Relaxed structures from a DFT study of an O vacancy holding one H in amorphous InGaZnO4 of low density (4.75 g/cm³)

They can include metastable forms and reference structures, such as a clean host or a free molecule. Learned potentials proposed many of the starting structures, and made any amorphous part.

A periodic cell (Ga24HIn24O95Zn24, charge +1), relaxed in r2SCAN:
168
Lattice="13.6523 0 0 0 13.6523 0 0 0 13.6523" pbc="T T T"
In 5.692 2.508 -0.001
O 0.503 0.547 0.075
Zn 7.832 5.077 0.14
In 10.97 9.608 0.066
O 6.217 0.554 0.35
O 1.805 6.408 0.497
O 11.386 7.663 0.522
In 12.699 12.834 0.476
O 9.705 4.991 0.627
In 2.029 1.763 0.749
O 8.844 9.609 0.725
O 12.538 10.756 0.723
O 7.565 6.967 1.043
Ga 0.641 5.123 1.132
In 5.37 7.701 1.136
O 6.665 3.931 1.151
Zn 9.403 13.521 1.169
O 1.902 3.775 1.284
Ga 7.475 10.782 1.29
O 3.556 8.764 1.377
O 4.096 1.975 1.466
O 11.256 0.022 1.74
Ga 2.065 7.738 1.743
Zn 4.989 0.118 1.763
O 0.45 8.568 1.803
O 3.679 12.438 2.068
O 6.143 9.89 2.233
O 8.359 12.063 2.188
Ga 13.606 10.336 2.296
Ga 9.818 4.913 2.42
In 12.296 7.577 2.437
In 4.032 10.443 2.483
O 13.378 5.743 2.622
O 13.559 12.313 2.551
O 8.887 1.02 2.705
Zn 8.384 7.168 2.731
O 1.622 1.298 2.843
Ga 6.454 4.341 2.889
Zn 10.608 1.703 2.984
O 1.799 10.63 2.99
In 3.293 3.221 3.057
O 10.432 6.593 3.064
In 1.882 12.897 3.056
O 10.707 3.592 3.218
O 5.603 7.402 3.198
O 6.146 0.225 3.34
O 4.699 4.82 3.309
O 8.085 5.214 3.349
O 2.446 6.794 3.351
O 12.253 9.551 3.378
Ga 7.89 13.325 3.441
Zn 12.011 13.04 3.47
Zn 6.701 8.996 3.851
Ga 4.181 6.529 3.982
O 12.084 1.343 4.239
In 0.41 2.268 4.326
O 6.816 3.15 4.287
O 1.785 3.838 4.259
O 8.449 8.103 4.337
In 0.843 5.704 4.379
Ga 5.854 1.598 4.467
O 3.894 9.95 4.592
O 4.051 1.98 4.666
Ga 2.169 10.542 4.829
Zn 11.366 4.145 4.897
In 10.304 7.138 5.129
O 2.279 12.396 5.082
O 12.413 7.209 5.17
Zn 12.743 9.302 5.185
O 8.2 12.792 5.169
O 11.494 12.481 5.262
O 13.105 3.861 5.397
In 7.878 4.597 5.478
O 4.124 7.168 5.712
O 6.427 9.45 5.698
O 0.976 9.646 5.781
O 0.484 0.895 5.899
O 9.977 5.043 5.882
Ga 9.8 12.294 5.933
Ga 4.674 8.97 5.984
O 5.918 0.953 6.203
Zn 7.555 7.873 6.207
In 12.096 0.622 6.264
O 1.199 6.04 6.357
Ga 4.208 1.739 6.532
O 6.928 6.073 6.578
Ga 1.697 13.337 6.558
O 9.442 7.859 6.823
O 9.759 0.295 6.977
O 9.567 10.861 7
In 7.583 0.148 7.072
Zn 0.303 4.337 7.08
O 12.294 9.289 7.074
O 8.181 3.436 7.19
O 4.961 3.234 7.279
In 13.015 7.175 7.312
Zn 7.723 10.239 7.342
O 2.89 0.842 7.399
In 2.702 7.183 7.386
H 12.707 5.349 7.597
O 3.885 8.993 7.641
Zn 9.873 4.159 7.73
O 0.826 12.213 7.695
In 0.627 10.07 7.842
O 7.037 11.995 7.92
Ga 6.619 3.06 8.099
O 6.983 8.63 8.195
O 12.24 0.945 8.322
O 1.013 8.074 8.255
In 11.15 10.489 8.399
O 0.764 3.285 8.603
In 6.691 6.473 8.628
Ga 9.794 7.617 8.557
Zn 4.104 4.214 8.719
Zn 10.358 0.438 8.795
O 7.136 1.429 8.777
O 2.926 5.658 8.768
O 11.463 6.937 8.849
Zn 1.939 1.674 8.978
O 11.145 3.885 9.046
Zn 5.182 9.027 9.142
O 6.16 4.436 9.316
Zn 12.695 2.609 9.371
O 8.703 6.327 9.357
O 9.84 9.237 9.41
O 13.049 10.679 9.391
In 13.197 12.748 9.424
O 10.988 12.333 9.469
Zn 1.409 4.979 9.642
O 3.402 2.712 9.739
In 6.46 11.889 9.834
Ga 11.625 5.455 9.926
O 5.382 7.253 10.009
O 0.896 0.444 10.161
O 5.061 10.499 10.394
O 9.717 0.843 10.512
O 13.349 5.327 10.495
In 7.806 1.413 10.762
Ga 9.222 9.738 11.035
O 7.766 10.769 11.044
Zn 6.177 4.247 11.247
Ga 8.931 6.307 11.191
O 6.579 13.428 11.194
O 13.167 2.568 11.35
Ga 3.078 3.014 11.474
O 10.609 5.671 11.485
In 10.444 12.769 11.534
O 1.925 4.51 11.733
Zn 5.593 6.994 11.824
Ga 0.372 0.974 11.881
Ga 0.047 4.224 11.938
O 9.022 8.062 11.924
O 7.38 5.717 11.982
Zn 6.029 10.209 12.025
O 10.5 10.649 12.005
O 12.437 13.24 12.01
O 7.137 2.79 12.066
O 2.233 1.68 12.333
O 4.54 3.738 12.347
Ga 7.082 13.012 12.923
O 6.271 8.566 12.973
O 8.936 13.227 13.005
Zn 3.119 5.4 13.13
Zn 11.243 5.849 13.361
O 4.73 6.343 13.37
O 12.978 4.832 13.506
Ga 8.03 8.239 13.46
O 6.455 11.408 13.537

A periodic cell (Ga24HIn24O95Zn24, charge +1), relaxed in HSE06:
168
Lattice="13.6523 0 0 0 13.6523 0 0 0 13.6523" pbc="T T T"
O 0.554 0.492 0.079
Zn 7.837 5.075 0.14
In 10.969 9.623 0.064
O 6.177 0.557 0.326
O 1.78 6.405 0.502
O 11.39 7.685 0.519
In 12.71 12.839 0.502
O 9.709 5.005 0.628
O 8.845 9.613 0.733
O 12.522 10.767 0.734
In 2.014 1.766 0.769
O 7.555 6.97 1.034
O 6.665 3.92 1.146
Ga 0.626 5.115 1.141
In 5.354 7.701 1.112
Zn 9.413 13.52 1.187
Ga 7.476 10.79 1.293
O 1.829 3.742 1.361
O 3.551 8.767 1.374
O 4.08 1.989 1.466
Ga 2.058 7.742 1.734
O 11.27 0.029 1.751
Zn 4.98 0.128 1.775
O 0.447 8.569 1.793
O 3.679 12.427 2.079
O 6.136 9.914 2.234
O 8.357 12.064 2.195
Ga 13.6 10.33 2.294
Ga 9.833 4.915 2.417
In 12.293 7.585 2.426
In 4.027 10.439 2.482
O 13.391 5.77 2.637
O 13.559 12.298 2.566
O 8.91 1.005 2.738
Zn 8.379 7.145 2.728
O 1.612 1.268 2.852
Ga 6.466 4.324 2.884
Zn 10.632 1.711 2.975
O 1.795 10.625 2.986
In 1.882 12.88 3.049
In 3.307 3.215 3.064
O 10.44 6.591 3.068
O 10.739 3.6 3.192
O 5.596 7.405 3.16
O 6.166 0.242 3.334
O 4.714 4.809 3.306
O 8.096 5.195 3.343
O 2.465 6.774 3.32
O 12.261 9.53 3.378
Zn 12.016 13.039 3.485
Ga 7.9 13.316 3.458
Zn 6.694 9.002 3.842
Ga 4.196 6.524 3.962
O 12.101 1.34 4.254
In 0.429 2.25 4.333
O 6.823 3.156 4.294
O 1.817 3.804 4.29
O 8.436 8.092 4.327
In 0.902 5.667 4.35
Ga 5.872 1.598 4.473
O 3.88 9.943 4.582
O 4.074 1.98 4.665
Ga 2.162 10.542 4.821
Zn 11.387 4.168 4.871
In 10.274 7.144 5.13
O 2.283 12.391 5.071
O 12.352 7.236 5.226
Zn 12.733 9.297 5.2
O 8.195 12.776 5.183
O 11.475 12.502 5.285
O 13.121 3.851 5.378
In 7.88 4.599 5.479
O 4.114 7.163 5.686
O 6.407 9.436 5.688
O 0.963 9.672 5.78
O 0.502 0.88 5.897
O 9.977 5.038 5.86
Ga 4.659 8.961 5.97
Ga 9.79 12.305 5.968
O 5.926 0.948 6.202
Zn 7.536 7.874 6.206
In 12.126 0.614 6.259
O 1.196 6.052 6.313
Ga 4.217 1.73 6.528
O 6.93 6.065 6.58
Ga 1.718 13.325 6.553
O 9.422 7.864 6.823
O 9.71 0.286 7.009
In 7.562 0.132 7.091
Zn 0.328 4.342 7.051
O 12.296 9.316 7.1
O 9.573 10.882 7.051
O 8.179 3.452 7.187
O 4.962 3.218 7.284
In 13.004 7.182 7.309
O 2.901 0.834 7.394
In 2.692 7.17 7.364
Zn 7.722 10.251 7.365
O 3.869 8.969 7.622
Zn 9.881 4.161 7.711
H 12.77 5.364 7.665
O 0.856 12.203 7.695
In 0.626 10.062 7.839
O 7.002 11.997 7.942
Ga 6.623 3.067 8.094
O 1.011 8.069 8.223
O 6.967 8.635 8.188
O 12.247 0.939 8.298
In 11.168 10.495 8.433
O 0.762 3.277 8.586
In 6.694 6.482 8.62
Ga 9.788 7.634 8.552
Zn 4.105 4.208 8.719
O 2.907 5.643 8.727
Zn 10.38 0.416 8.8
O 7.136 1.442 8.775
O 11.442 6.919 8.818
Zn 1.945 1.669 8.983
O 11.145 3.89 9.04
Zn 5.153 9.018 9.138
O 6.162 4.443 9.304
Zn 12.698 2.616 9.364
O 8.688 6.363 9.364
O 9.873 9.234 9.435
O 13.083 10.683 9.397
In 13.234 12.739 9.402
O 11.045 12.337 9.499
Zn 1.398 4.965 9.626
O 3.382 2.726 9.754
In 6.428 11.876 9.847
Ga 11.624 5.459 9.917
O 5.376 7.241 9.991
O 0.889 0.433 10.18
O 5.033 10.495 10.399
O 9.701 0.815 10.51
O 13.341 5.321 10.499
In 7.804 1.398 10.748
Ga 9.212 9.741 11.04
O 7.735 10.73 11.014
Zn 6.204 4.223 11.232
Ga 8.927 6.324 11.188
O 6.595 13.413 11.188
O 13.176 2.564 11.358
Ga 3.082 3.024 11.49
O 10.605 5.691 11.47
In 10.457 12.788 11.555
O 1.925 4.525 11.729
Zn 5.63 7.013 11.809
Ga 0.37 0.968 11.9
Ga 0.044 4.223 11.938
O 9.009 8.069 11.934
O 7.384 5.713 11.975
Zn 6.011 10.218 12.035
O 10.47 10.663 12.02
O 7.152 2.765 12.057
O 12.412 13.272 12.078
O 4.566 3.718 12.327
O 2.208 1.722 12.358
Ga 7.085 13.027 12.927
Zn 3.076 5.507 13.042
O 6.273 8.574 12.981
O 8.936 13.235 13.017
Zn 11.243 5.863 13.347
O 4.701 6.38 13.331
O 12.978 4.833 13.503
Ga 8.029 8.25 13.472
O 6.476 11.417 13.531
In 5.693 2.51 13.642
